Relaxed structures from a DFT study of gaseous MoS3; name: molybdenum trisulfide

They can include metastable forms and fragments. An ion may have rearranged or come apart. Learned potentials proposed many of the starting structures.

The neutral form of MoS3 (1 Mo and 3 S atoms, singlet), relaxed in ωB97X-D3(BJ):
4
pbc="F F F"
Mo -0.17 0.418 0.27
S 0.465 1.021 -1.627
S 1.427 -0.47 1.284
S -1.722 -0.968 0.073

The cation of MoS3 (1 Mo and 3 S atoms, charge +1, doublet), relaxed in ωB97X-D3(BJ):
4
pbc="F F F"
Mo -0.218 0.875 0.165
S 0.491 1.212 -1.72
S 0.785 -0.885 1.152
S -1.058 -1.202 0.404

The anion of MoS3 (1 Mo and 3 S atoms, charge -1, doublet), relaxed in ωB97X-D3(BJ):
4
pbc="F F F"
Mo -0.003 0.007 0.005
S 0.46 1.317 -1.616
S 1.492 -0.467 1.455
S -1.949 -0.858 0.157
